Relaxed point defects in HfO2 (Pca21)

Each is one defect in a periodic cell, named by the atoms that it adds and removes. Nearby atoms may have rearranged, and its site needn't be the most stable one. Unless it was free, the lattice is the bulk crystal's, which may come from another functional.

Se in place of one Hf atom (Hf31O64Se, charge +2), loosely relaxed in r2SCAN:
96
Lattice="10.4936 0 0 5.2468 -10.0611 0 5.2468 0 -10.1195" pbc="T T T"
Hf 15.914 -8.864 -10.08
Hf 13.326 -6.144 -10.065
Hf 10.685 -3.916 -10.11
Hf 18.479 -6.244 -10.035
Hf 8.132 -1.288 -10.044
Se 10.907 -8.79 -9.945
O 20.057 -9.785 -9.119
O 6.754 -0.025 -8.958
O 14.632 -9.909 -8.835
O 11.924 -5.208 -8.812
O 17.169 -5.196 -8.833
O 9.299 -4.829 -8.823
O 14.542 -4.813 -8.84
O 12.033 -0.109 -8.82
O 11.197 -7.894 -8.389
O 6.026 -2.787 -8.368
O 11.258 -2.81 -8.378
O 16.47 -7.817 -8.325
O 8.6 -7.179 -8.272
O 13.849 -7.183 -8.293
O 8.625 -2.166 -8.269
O 13.87 -2.098 -8.305
Hf 12.959 -3.801 -7.557
Hf 5.113 -1.168 -7.613
Hf 13.068 -8.867 -7.54
Hf 18.175 -8.797 -7.519
Hf 15.573 -6.167 -7.543
Hf 10.312 -6.14 -7.529
Hf 7.707 -3.852 -7.548
Hf 10.406 -1.176 -7.541
O 9.102 -9.858 -6.426
O 6.496 -0.17 -6.39
O 14.36 -9.87 -6.323
O 6.45 -5.192 -6.302
O 11.695 -5.169 -6.297
O 9.077 -4.846 -6.304
O 14.315 -4.827 -6.3
O 11.714 -0.153 -6.267
O 7.144 -7.861 -5.764
O 12.383 -7.848 -5.848
O 9.77 -7.211 -5.788
O 15.019 -7.213 -5.782
O 7.148 -2.846 -5.792
O 12.393 -2.806 -5.806
O 9.796 -2.177 -5.797
O 4.549 -2.143 -5.814
Hf 10.666 -8.893 -5.083
Hf 8.047 -1.178 -5.069
Hf 13.293 -1.151 -5.058
Hf 15.898 -8.879 -5.008
Hf 8.042 -6.199 -5.02
Hf 13.283 -6.195 -5.035
Hf 5.404 -3.819 -5.035
Hf 10.665 -3.826 -4.998
O 9.26 -9.856 -3.825
O 14.518 -9.882 -3.83
O 6.645 -5.223 -3.776
O 11.927 -5.22 -3.77
O 9.293 -4.883 -3.783
O 14.544 -4.858 -3.774
O 6.633 -0.208 -3.82
O 11.909 -0.223 -3.699
O 5.973 -7.872 -3.256
O 11.178 -7.878 -3.306
O 3.338 -2.222 -3.316
O 8.597 -2.244 -3.337
O 8.543 -7.213 -3.213
O 13.851 -7.236 -3.248
O 5.957 -2.86 -3.243
O 11.205 -2.876 -3.217
Hf 5.097 -6.214 -2.563
Hf 7.667 -8.893 -2.51
Hf 12.899 -8.9 -2.543
Hf 10.322 -6.222 -2.516
Hf 7.705 -3.869 -2.535
Hf 12.947 -3.873 -2.512
Hf 5.029 -1.187 -2.544
Hf 10.223 -1.173 -2.496
O 8.758 -0.086 -1.451
O 8.904 -9.993 -1.272
O 9.079 -4.85 -1.252
O 6.09 -9.936 -1.211
O 6.463 -5.307 -1.233
O 11.684 -5.22 -1.236
O 3.837 -5.055 -1.226
O 6.267 -0.176 -1.233
O 7.146 -2.894 -0.753
O 1.897 -2.814 -0.765
O 4.509 -2.291 -0.762
O 12.402 -7.873 -0.745
O 9.714 -7.257 -0.746
O 9.761 -2.216 -0.731
O 4.656 -7.57 -0.598
O 7.158 -7.962 -0.517
Hf 10.665 -3.845 -0.012
Hf 7.984 -1.217 -0.022

Se in place of one Hf atom (Hf31O64Se), loosely relaxed in r2SCAN:
96
Lattice="10.4936 0 0 5.2468 -10.0611 0 5.2468 0 -10.1195" pbc="T T T"
Hf 18.485 -6.203 -10.067
Hf 13.328 -6.143 -10.083
Hf 15.924 -3.85 -10.109
Se 10.806 -8.538 -10.019
O 14.541 -9.879 -8.866
O 14.531 -4.865 -8.851
O 9.269 -4.81 -8.852
O 11.875 -0.201 -8.88
O 19.69 -9.862 -8.826
O 11.901 -5.222 -8.838
O 17.145 -5.221 -8.838
O 6.706 -0.2 -8.824
O 11.173 -7.85 -8.437
O 16.451 -7.881 -8.32
O 8.567 -7.168 -8.267
O 13.809 -7.222 -8.306
O 11.206 -2.868 -8.328
O 5.947 -2.85 -8.306
O 8.583 -2.173 -8.289
O 13.833 -2.192 -8.311
Hf 13.001 -8.949 -7.582
Hf 18.201 -8.91 -7.615
Hf 15.567 -6.225 -7.561
Hf 7.677 -3.825 -7.582
Hf 12.944 -3.84 -7.569
Hf 10.333 -1.189 -7.611
Hf 5.069 -1.121 -7.642
Hf 10.266 -6.114 -7.548
O 11.715 -0.191 -6.364
O 9.094 -9.859 -6.314
O 14.344 -9.885 -6.341
O 6.434 -5.217 -6.315
O 11.674 -5.197 -6.303
O 14.3 -4.862 -6.32
O 9.059 -4.844 -6.321
O 6.459 -0.176 -6.333
O 7.162 -7.891 -5.774
O 12.387 -7.87 -5.842
O 9.787 -7.204 -5.79
O 15.025 -7.218 -5.765
O 7.166 -2.864 -5.771
O 12.409 -2.856 -5.779
O 4.549 -2.172 -5.808
O 9.803 -2.179 -5.79
Hf 10.666 -8.893 -5.061
Hf 15.931 -8.906 -5.068
Hf 5.41 -3.839 -5.068
Hf 8.061 -1.193 -5.051
Hf 13.311 -1.186 -5.081
Hf 8.037 -6.232 -5.042
Hf 13.278 -6.218 -5.043
Hf 10.667 -3.833 -5.009
O 11.917 -0.18 -3.868
O 9.285 -9.893 -3.793
O 14.545 -9.881 -3.834
O 6.658 -5.233 -3.789
O 11.927 -5.221 -3.778
O 9.292 -4.878 -3.792
O 14.548 -4.854 -3.803
O 6.666 -0.203 -3.809
O 11.208 -7.887 -3.273
O 5.959 -2.871 -3.252
O 3.34 -2.199 -3.27
O 8.603 -2.22 -3.296
O 5.961 -7.914 -3.211
O 8.565 -7.233 -3.228
O 13.852 -7.215 -3.222
O 11.213 -2.869 -3.218
Hf 7.699 -8.982 -2.554
Hf 5.113 -6.188 -2.574
Hf 12.957 -8.92 -2.535
Hf 10.317 -6.229 -2.524
Hf 12.954 -3.866 -2.502
Hf 7.709 -3.849 -2.528
Hf 5.082 -1.187 -2.524
Hf 10.333 -1.146 -2.481
O 14.221 -10.012 -1.379
O 1.397 -0.376 -1.392
O 9.116 -9.849 -1.26
O 6.477 -5.248 -1.259
O 11.689 -5.25 -1.252
O 3.843 -4.942 -1.268
O 9.089 -4.831 -1.26
O 6.423 -0.18 -1.277
O 12.442 -7.892 -0.715
O 9.747 -7.212 -0.717
O 1.959 -2.941 -0.667
O 7.164 -2.859 -0.734
O 4.527 -2.203 -0.745
O 9.809 -2.188 -0.706
O 7.112 -7.928 -0.623
O 4.651 -7.182 -0.561
Hf 10.666 -8.901 -0.008
Hf 5.429 -3.856 -0.006
Hf 2.773 -1.165 -0.02
Hf 8.059 -1.148 -0.002

Se in place of one Hf atom (Hf31O64Se, charge -2), loosely relaxed in r2SCAN:
96
Lattice="10.4936 0 0 5.2468 -10.0611 0 5.2468 0 -10.1195" pbc="T T T"
Se 10.826 -8.336 -10.084
Hf 13.277 -6.152 -10.104
Hf 18.506 -6.166 -10.118
Hf 15.91 -3.836 -10.105
O 14.532 -9.88 -8.898
O 19.656 -9.892 -8.864
O 14.517 -4.871 -8.86
O 9.259 -4.835 -8.876
O 11.851 -0.206 -8.904
O 11.875 -5.254 -8.82
O 17.14 -5.225 -8.846
O 6.696 -0.143 -8.838
O 16.432 -7.89 -8.309
O 8.598 -7.2 -8.309
O 13.725 -7.224 -8.29
O 11.195 -2.877 -8.323
O 5.954 -2.843 -8.306
O 8.578 -2.175 -8.312
O 13.837 -2.216 -8.322
Hf 18.21 -8.93 -7.659
Hf 5.08 -1.079 -7.68
Hf 15.554 -6.213 -7.582
Hf 12.938 -3.857 -7.582
Hf 7.703 -3.849 -7.599
Hf 10.315 -1.179 -7.638
Hf 12.931 -8.936 -7.515
Hf 10.297 -6.268 -7.485
O 11.079 -8.107 -7.271
O 9.102 -9.861 -6.355
O 14.372 -9.893 -6.368
O 11.731 -0.2 -6.401
O 11.714 -5.256 -6.282
O 6.436 -5.221 -6.336
O 9.078 -4.865 -6.343
O 14.324 -4.837 -6.339
O 6.53 -0.323 -6.306
O 7.194 -7.895 -5.803
O 15.066 -7.176 -5.785
O 7.201 -2.911 -5.755
O 12.41 -2.871 -5.786
O 4.547 -2.16 -5.823
O 9.8 -2.188 -5.808
O 9.77 -7.068 -5.523
O 12.636 -8.03 -5.439
Hf 10.731 -8.829 -5.17
Hf 15.93 -8.9 -5.115
Hf 5.415 -3.817 -5.092
Hf 8.056 -1.186 -5.06
Hf 13.315 -1.167 -5.111
Hf 8.001 -6.207 -5.016
Hf 13.302 -6.193 -5.013
Hf 10.659 -3.854 -5.032
O 14.545 -9.854 -3.863
O 9.276 -9.848 -3.855
O 11.894 -0.166 -3.917
O 6.642 -5.181 -3.788
O 11.907 -5.201 -3.772
O 9.263 -4.82 -3.783
O 14.533 -4.814 -3.826
O 6.645 -0.199 -3.808
O 5.948 -7.873 -3.304
O 5.937 -2.836 -3.263
O 3.323 -2.159 -3.29
O 8.583 -2.192 -3.287
O 11.152 -7.893 -3.201
O 8.507 -7.165 -3.16
O 13.834 -7.139 -3.183
O 11.184 -2.844 -3.243
Hf 7.683 -8.966 -2.605
Hf 12.933 -8.882 -2.583
Hf 5.092 -6.163 -2.591
Hf 5.075 -1.126 -2.566
Hf 10.286 -6.215 -2.531
Hf 7.691 -3.817 -2.525
Hf 12.922 -3.815 -2.517
Hf 10.321 -1.11 -2.49
O 1.439 -0.411 -1.459
O 14.156 -10.034 -1.441
O 9.114 -9.806 -1.299
O 6.448 -5.212 -1.253
O 11.675 -5.223 -1.258
O 3.82 -4.828 -1.299
O 9.058 -4.812 -1.255
O 6.4 -0.163 -1.288
O 7.169 -7.866 -0.801
O 4.543 -7.081 -0.775
O 12.43 -7.885 -0.705
O 9.762 -7.164 -0.677
O 1.941 -2.919 -0.666
O 7.145 -2.848 -0.726
O 4.518 -2.16 -0.75
O 9.806 -2.174 -0.716
Hf 10.651 -8.883 -0.033
Hf 5.384 -3.847 -0.003
Hf 2.763 -1.116 -0.04
Hf 8.049 -1.131 -0.024

Se in place of one Hf atom (Hf31O64Se, charge -4), loosely relaxed in r2SCAN:
96
Lattice="10.4936 0 0 5.2468 -10.0611 0 5.2468 0 -10.1195" pbc="T T T"
Hf 15.85 -8.891 -10.116
Hf 15.895 -3.872 -10.087
Hf 10.612 -3.78 -10.096
Hf 13.305 -1.124 -10.098
Hf 13.194 -6.236 -10.02
Se 11.327 -8.027 -9.636
O 14.477 -9.884 -8.872
O 9.284 -4.872 -8.869
O 14.517 -4.877 -8.858
O 11.824 -0.21 -8.885
O 19.642 -9.955 -8.798
O 17.142 -5.244 -8.846
O 11.911 -5.122 -8.797
O 6.728 -0.474 -8.653
O 16.421 -7.922 -8.285
O 8.573 -7.192 -8.319
O 5.915 -2.938 -8.253
O 11.223 -2.832 -8.278
O 8.64 -2.266 -8.345
O 13.855 -2.242 -8.317
O 13.801 -7.168 -8.181
Hf 18.234 -8.937 -7.658
Hf 12.905 -8.95 -7.577
O 11.023 -8.131 -7.612
Hf 15.589 -6.212 -7.594
Hf 7.685 -3.861 -7.592
Hf 12.968 -3.844 -7.56
Hf 10.293 -1.183 -7.613
Hf 5.082 -1.123 -7.622
Hf 10.308 -6.214 -7.55
O 14.336 -9.906 -6.358
O 11.743 -0.226 -6.392
O 9.11 -9.86 -6.302
O 6.464 -5.232 -6.304
O 11.709 -5.229 -6.3
O 9.085 -4.859 -6.339
O 14.364 -4.818 -6.323
O 6.48 -0.25 -6.209
O 7.224 -7.904 -5.849
O 15.078 -7.195 -5.829
O 7.203 -2.871 -5.774
O 4.557 -2.185 -5.777
O 9.811 -2.185 -5.785
O 12.517 -7.94 -5.653
O 9.817 -7.123 -5.665
O 12.435 -2.871 -5.744
Hf 15.931 -8.909 -5.157
Hf 10.731 -8.844 -5.07
Hf 13.33 -6.2 -5.072
Hf 13.334 -1.174 -5.072
Hf 8.043 -6.231 -5.042
Hf 5.448 -3.851 -5.043
Hf 10.679 -3.852 -5.02
Hf 8.057 -1.159 -5.003
O 14.625 -9.9 -3.852
O 11.936 -0.175 -3.896
O 9.339 -9.882 -3.813
O 6.742 -5.16 -3.777
O 11.958 -5.194 -3.785
O 9.327 -4.853 -3.782
O 14.597 -4.854 -3.781
O 6.743 -0.121 -3.722
O 5.972 -7.857 -3.494
O 13.854 -7.222 -3.416
O 8.618 -7.238 -3.306
O 5.963 -2.787 -3.274
O 8.599 -2.217 -3.275
O 11.207 -7.855 -3.199
O 11.201 -2.841 -3.23
O 3.337 -2.163 -3.246
Hf 7.649 -8.919 -2.603
Hf 5.123 -6.3 -2.506
Hf 10.276 -6.216 -2.495
Hf 7.69 -3.828 -2.479
Hf 12.951 -3.837 -2.509
Hf 5.106 -1.114 -2.519
Hf 10.334 -1.122 -2.464
Hf 13.015 -8.76 -2.419
O 1.365 -0.301 -1.388
O 8.921 -0.002 -1.404
O 9.06 -9.769 -1.274
O 6.997 -7.501 -1.282
O 11.673 -5.226 -1.261
O 9.023 -4.845 -1.255
O 6.34 -5.084 -1.235
O 3.804 -4.743 -1.233
O 6.383 -0.14 -1.238
O 14.64 -7.253 -1.109
O 12.277 -7.861 -0.667
O 9.687 -7.189 -0.659
O 1.907 -2.888 -0.672
O 7.127 -2.794 -0.719
O 9.793 -2.21 -0.702
O 4.511 -2.099 -0.729
Hf 13.318 -6.205 -0.024
Hf 2.709 -1.114 -0.029

Se in place of one Hf atom (Hf31O64Se, charge -3, atomic moments summing to 0.8 μB), loosely relaxed in r2SCAN:
96
Lattice="10.4936 0 0 5.2468 -10.0611 0 5.2468 0 -10.1195" pbc="T T T"
Hf 13.239 -6.192 -10.105
Hf 10.638 -3.814 -10.108
Hf 15.899 -3.85 -10.093
Se 10.743 -7.916 -9.649
O 14.509 -9.878 -8.885
O 17.148 -5.232 -8.854
O 9.277 -4.854 -8.885
O 11.828 -0.214 -8.898
O 19.609 -9.955 -8.793
O 11.935 -5.143 -8.821
O 14.55 -4.889 -8.848
O 6.727 -0.305 -8.739
O 16.406 -7.918 -8.296
O 8.506 -7.17 -8.259
O 13.717 -7.244 -8.302
O 5.947 -2.884 -8.28
O 11.212 -2.851 -8.296
O 13.862 -2.255 -8.346
O 8.612 -2.218 -8.316
Hf 5.085 -1.101 -7.655
Hf 18.201 -8.937 -7.642
Hf 15.559 -6.227 -7.59
Hf 7.7 -3.859 -7.6
Hf 12.97 -3.851 -7.569
Hf 10.31 -1.183 -7.629
Hf 12.948 -8.984 -7.529
O 11.087 -8.147 -7.467
Hf 10.316 -6.232 -7.541
O 11.738 -0.216 -6.387
O 9.108 -9.859 -6.316
O 14.365 -9.913 -6.345
O 11.717 -5.256 -6.292
O 6.443 -5.237 -6.336
O 14.337 -4.852 -6.329
O 9.091 -4.847 -6.346
O 6.506 -0.304 -6.249
O 7.194 -7.907 -5.805
O 15.049 -7.202 -5.803
O 7.204 -2.904 -5.762
O 12.425 -2.871 -5.759
O 4.542 -2.184 -5.812
O 9.809 -2.185 -5.786
O 9.798 -7.107 -5.633
O 12.575 -8.001 -5.531
Hf 10.714 -8.852 -5.134
Hf 15.94 -8.904 -5.112
Hf 5.431 -3.838 -5.083
Hf 13.321 -1.165 -5.077
Hf 8.04 -6.221 -5.044
Hf 13.303 -6.206 -5.028
Hf 10.673 -3.853 -5.029
Hf 8.06 -1.194 -5.03
O 11.898 -0.174 -3.891
O 9.314 -9.874 -3.832
O 14.556 -9.853 -3.84
O 6.684 -5.187 -3.79
O 11.924 -5.199 -3.774
O 9.29 -4.825 -3.789
O 14.556 -4.828 -3.819
O 6.679 -0.186 -3.772
O 5.959 -7.858 -3.375
O 8.596 -7.201 -3.283
O 5.944 -2.826 -3.277
O 3.328 -2.157 -3.26
O 8.587 -2.191 -3.27
O 11.185 -7.886 -3.213
O 13.833 -7.151 -3.226
O 11.189 -2.837 -3.232
Hf 7.68 -8.915 -2.569
Hf 5.117 -6.191 -2.582
Hf 12.965 -8.876 -2.542
Hf 10.293 -6.222 -2.524
Hf 7.692 -3.823 -2.513
Hf 12.927 -3.818 -2.509
Hf 5.089 -1.129 -2.538
Hf 10.34 -1.099 -2.466
O 14.192 -10.02 -1.397
O 1.392 -0.328 -1.396
O 9.114 -9.802 -1.285
O 6.394 -5.15 -1.252
O 11.682 -5.213 -1.26
O 3.804 -4.802 -1.286
O 9.039 -4.827 -1.259
O 6.413 -0.148 -1.275
O 7.282 -7.686 -1.045
O 4.474 -7.157 -0.895
O 12.423 -7.882 -0.697
O 9.822 -7.144 -0.669
O 1.928 -2.897 -0.665
O 7.139 -2.816 -0.738
O 9.804 -2.187 -0.712
O 4.522 -2.139 -0.735
Hf 10.642 -8.879 -0.023
Hf 13.259 -6.164 -0.016
Hf 2.735 -1.106 -0.034
Hf 8.06 -1.123 -0.003

Se in place of one Hf atom (Hf31O64Se, charge -1, atomic moments summing to 0.8 μB), loosely relaxed in r2SCAN:
96
Lattice="10.4936 0 0 5.2468 -10.0611 0 5.2468 0 -10.1195" pbc="T T T"
Hf 18.49 -6.187 -10.082
Hf 13.329 -6.142 -10.087
Hf 15.921 -3.845 -10.107
O 14.531 -9.885 -8.885
O 19.658 -9.906 -8.858
O 14.53 -4.864 -8.857
O 9.263 -4.826 -8.868
O 11.857 -0.212 -8.891
O 11.895 -5.245 -8.846
O 17.143 -5.23 -8.839
O 6.694 -0.212 -8.833
O 16.46 -7.892 -8.318
O 8.589 -7.189 -8.3
O 13.831 -7.221 -8.317
O 5.952 -2.859 -8.303
O 11.201 -2.878 -8.323
O 8.586 -2.181 -8.293
O 13.836 -2.213 -8.314
O 11.24 -7.87 -7.848
Hf 5.085 -1.101 -7.671
Hf 12.943 -8.918 -7.573
Hf 18.214 -8.92 -7.645
Hf 15.572 -6.228 -7.571
Hf 12.942 -3.855 -7.575
Hf 7.698 -3.843 -7.584
Hf 10.321 -1.181 -7.62
Hf 10.295 -6.179 -7.518
O 14.369 -9.883 -6.35
O 11.74 -0.203 -6.383
O 9.119 -9.845 -6.339
O 6.446 -5.216 -6.323
O 11.705 -5.22 -6.287
O 9.064 -4.839 -6.308
O 14.322 -4.85 -6.334
O 6.484 -0.222 -6.32
O 7.183 -7.896 -5.789
O 15.056 -7.193 -5.765
O 7.177 -2.868 -5.769
O 12.414 -2.864 -5.778
O 4.55 -2.161 -5.812
O 9.807 -2.178 -5.791
O 9.795 -7.159 -5.665
O 12.503 -7.966 -5.598
Hf 10.695 -8.883 -5.079
Hf 15.932 -8.909 -5.1
Hf 5.417 -3.827 -5.087
Hf 8.062 -1.173 -5.069
Hf 13.317 -1.179 -5.102
Hf 8.032 -6.226 -5.036
Hf 13.294 -6.21 -5.029
Hf 10.663 -3.846 -5.023
O 11.909 -0.177 -3.893
O 9.28 -9.881 -3.815
O 14.545 -9.868 -3.843
O 6.656 -5.213 -3.798
O 11.92 -5.222 -3.77
O 9.286 -4.861 -3.783
O 14.54 -4.83 -3.819
O 6.655 -0.217 -3.799
O 5.949 -2.865 -3.255
O 3.329 -2.185 -3.277
O 8.593 -2.213 -3.301
O 5.96 -7.901 -3.246
O 11.169 -7.909 -3.214
O 8.538 -7.208 -3.193
O 13.847 -7.185 -3.196
O 11.202 -2.869 -3.225
Hf 7.7 -8.981 -2.586
Hf 12.938 -8.904 -2.558
Hf 5.108 -6.167 -2.606
Hf 10.306 -6.224 -2.522
Hf 7.704 -3.842 -2.531
Hf 12.944 -3.85 -2.507
Hf 5.077 -1.175 -2.534
Hf 10.319 -1.15 -2.5
O 14.178 -10.04 -1.409
O 1.414 -0.407 -1.425
O 9.107 -9.836 -1.276
O 6.466 -5.243 -1.267
O 11.684 -5.245 -1.25
O 3.838 -4.906 -1.284
O 9.081 -4.825 -1.26
O 6.406 -0.177 -1.277
O 7.11 -7.912 -0.67
O 12.445 -7.897 -0.706
O 9.751 -7.201 -0.706
O 4.608 -7.149 -0.696
O 1.956 -2.94 -0.664
O 7.154 -2.868 -0.735
O 4.525 -2.196 -0.746
O 9.807 -2.188 -0.715
Se 5.507 -8.536 -0.114
Hf 10.654 -8.9 -0.012
Hf 5.411 -3.864 -0.002
Hf 2.771 -1.153 -0.018
Hf 8.039 -1.16 -0.005

Se in place of one Hf atom (Hf31O64Se, charge +1, atomic moments summing to 0.9 μB), loosely relaxed in r2SCAN:
96
Lattice="10.4936 0 0 5.2468 -10.0611 0 5.2468 0 -10.1195" pbc="T T T"
Hf 18.486 -6.217 -10.056
Hf 13.326 -6.134 -10.072
Se 10.851 -8.639 -9.933
O 14.556 -9.871 -8.859
O 19.791 -9.82 -8.895
O 11.925 -0.167 -8.864
O 6.686 -0.103 -8.864
O 11.899 -5.212 -8.826
O 17.151 -5.206 -8.834
O 9.272 -4.802 -8.84
O 14.526 -4.833 -8.847
O 11.182 -7.859 -8.373
O 16.452 -7.86 -8.319
O 8.575 -7.163 -8.259
O 13.814 -7.191 -8.284
O 5.963 -2.83 -8.321
O 11.208 -2.846 -8.336
O 8.562 -2.132 -8.291
O 13.832 -2.132 -8.295
Hf 18.187 -8.865 -7.586
Hf 15.57 -6.197 -7.556
Hf 7.69 -3.824 -7.575
Hf 12.942 -3.823 -7.562
Hf 5.088 -1.151 -7.607
Hf 10.347 -1.173 -7.593
Hf 13.033 -8.903 -7.548
Hf 10.277 -6.104 -7.536
O 9.093 -9.859 -6.353
O 14.354 -9.872 -6.328
O 6.444 -5.206 -6.311
O 11.686 -5.183 -6.299
O 9.065 -4.834 -6.313
O 14.309 -4.841 -6.312
O 6.478 -0.174 -6.348
O 11.715 -0.176 -6.337
O 7.162 -7.885 -5.768
O 12.396 -7.863 -5.823
O 9.787 -7.197 -5.779
O 15.032 -7.207 -5.764
O 7.158 -2.856 -5.774
O 12.406 -2.84 -5.78
O 4.55 -2.159 -5.798
O 9.798 -2.175 -5.799
Hf 10.67 -8.886 -5.063
Hf 5.41 -3.841 -5.053
Hf 8.059 -1.188 -5.054
Hf 13.301 -1.17 -5.073
Hf 15.921 -8.895 -5.048
Hf 8.04 -6.215 -5.037
Hf 13.285 -6.2 -5.035
Hf 10.663 -3.828 -5.005
O 9.276 -9.876 -3.807
O 14.536 -9.88 -3.826
O 6.651 -5.235 -3.783
O 11.924 -5.219 -3.773
O 9.29 -4.874 -3.787
O 14.545 -4.851 -3.786
O 6.656 -0.203 -3.811
O 11.913 -0.194 -3.819
O 11.194 -7.887 -3.27
O 3.333 -2.193 -3.27
O 8.596 -2.222 -3.299
O 5.965 -7.913 -3.209
O 8.556 -7.22 -3.219
O 13.852 -7.219 -3.225
O 5.957 -2.873 -3.243
O 11.21 -2.871 -3.212
Hf 5.109 -6.202 -2.563
Hf 7.7 -8.953 -2.549
Hf 12.944 -8.915 -2.538
Hf 10.318 -6.221 -2.52
Hf 7.709 -3.861 -2.53
Hf 12.954 -3.869 -2.503
Hf 5.072 -1.186 -2.537
Hf 10.301 -1.155 -2.492
O 14.191 -10.02 -1.378
O 9.076 -9.882 -1.268
O 9.089 -4.833 -1.255
O 1.277 -0.26 -1.31
O 6.397 -0.186 -1.266
O 6.477 -5.27 -1.246
O 11.691 -5.242 -1.243
O 3.848 -4.979 -1.249
O 12.43 -7.889 -0.718
O 9.726 -7.225 -0.718
O 1.946 -2.899 -0.696
O 7.159 -2.872 -0.734
O 4.519 -2.215 -0.746
O 9.792 -2.189 -0.709
O 7.133 -7.965 -0.565
O 4.659 -7.278 -0.551
Hf 10.667 -8.892 -0.001
Hf 5.428 -3.868 -0.002
Hf 10.674 -3.848 -0.001
Hf 2.796 -1.178 -0.012
Hf 8.034 -1.169 -0.024

Se in place of one Hf atom (Hf31O64Se, charge +2), loosely relaxed in HSE06:
96
Lattice="10.4936 0 0 5.2468 -10.0611 0 5.2468 0 -10.1195" pbc="T T T"
Hf 15.925 -8.856 -10.068
Hf 13.326 -6.151 -10.059
Hf 10.693 -3.916 -10.102
Hf 18.485 -6.243 -10.026
Hf 8.144 -1.297 -10.035
Se 10.922 -8.793 -9.942
O 20.102 -9.78 -9.141
O 6.772 0 -8.98
O 14.644 -9.919 -8.835
O 11.929 -5.202 -8.808
O 17.174 -5.191 -8.831
O 9.306 -4.834 -8.819
O 14.545 -4.819 -8.838
O 12.048 -0.098 -8.821
O 11.198 -7.894 -8.412
O 6.035 -2.779 -8.373
O 11.267 -2.805 -8.382
O 16.476 -7.808 -8.325
O 8.598 -7.177 -8.27
O 13.855 -7.19 -8.299
O 8.638 -2.18 -8.27
O 13.876 -2.103 -8.314
Hf 5.108 -1.165 -7.614
Hf 13.062 -8.867 -7.537
Hf 18.173 -8.791 -7.509
Hf 15.566 -6.166 -7.535
Hf 10.31 -6.146 -7.524
Hf 7.703 -3.854 -7.541
Hf 12.955 -3.803 -7.55
Hf 10.405 -1.181 -7.533
O 9.098 -9.864 -6.427
O 6.495 -0.165 -6.393
O 14.356 -9.876 -6.324
O 6.443 -5.185 -6.297
O 11.69 -5.164 -6.294
O 9.071 -4.857 -6.303
O 14.308 -4.832 -6.296
O 11.712 -0.149 -6.264
O 12.38 -7.841 -5.855
O 7.135 -7.853 -5.767
O 9.763 -7.219 -5.793
O 15.012 -7.219 -5.786
O 7.145 -2.84 -5.796
O 12.388 -2.8 -5.813
O 9.792 -2.185 -5.802
O 4.545 -2.148 -5.826
Hf 10.67 -8.894 -5.081
Hf 8.051 -1.179 -5.064
Hf 13.297 -1.151 -5.055
Hf 15.898 -8.878 -5.005
Hf 8.045 -6.202 -5.012
Hf 13.285 -6.197 -5.027
Hf 5.406 -3.815 -5.031
Hf 10.67 -3.827 -4.993
O 9.262 -9.861 -3.827
O 14.519 -9.886 -3.833
O 6.647 -5.218 -3.772
O 11.932 -5.213 -3.768
O 9.295 -4.888 -3.781
O 14.55 -4.862 -3.771
O 6.637 -0.202 -3.823
O 11.909 -0.216 -3.697
O 5.975 -7.864 -3.263
O 11.18 -7.869 -3.316
O 13.854 -7.241 -3.25
O 5.961 -2.851 -3.251
O 8.601 -2.25 -3.343
O 3.341 -2.228 -3.324
O 8.545 -7.222 -3.217
O 11.21 -2.869 -3.226
Hf 5.093 -6.213 -2.557
Hf 7.656 -8.892 -2.503
Hf 12.889 -8.897 -2.54
Hf 10.316 -6.223 -2.509
Hf 7.7 -3.868 -2.531
Hf 12.941 -3.872 -2.507
Hf 5.021 -1.185 -2.541
Hf 10.214 -1.173 -2.493
O 8.735 -0.105 -1.466
O 8.882 -10.01 -1.279
O 6.054 -9.909 -1.197
O 6.462 -5.3 -1.23
O 11.679 -5.212 -1.235
O 3.833 -5.061 -1.224
O 9.073 -4.855 -1.248
O 6.253 -0.16 -1.236
O 7.141 -2.887 -0.761
O 1.894 -2.806 -0.769
O 4.511 -2.298 -0.767
O 12.402 -7.862 -0.749
O 9.714 -7.262 -0.749
O 9.756 -2.225 -0.74
O 4.67 -7.601 -0.586
O 7.145 -7.967 -0.51
Hf 10.669 -3.842 -0.005
Hf 7.988 -1.221 -0.02
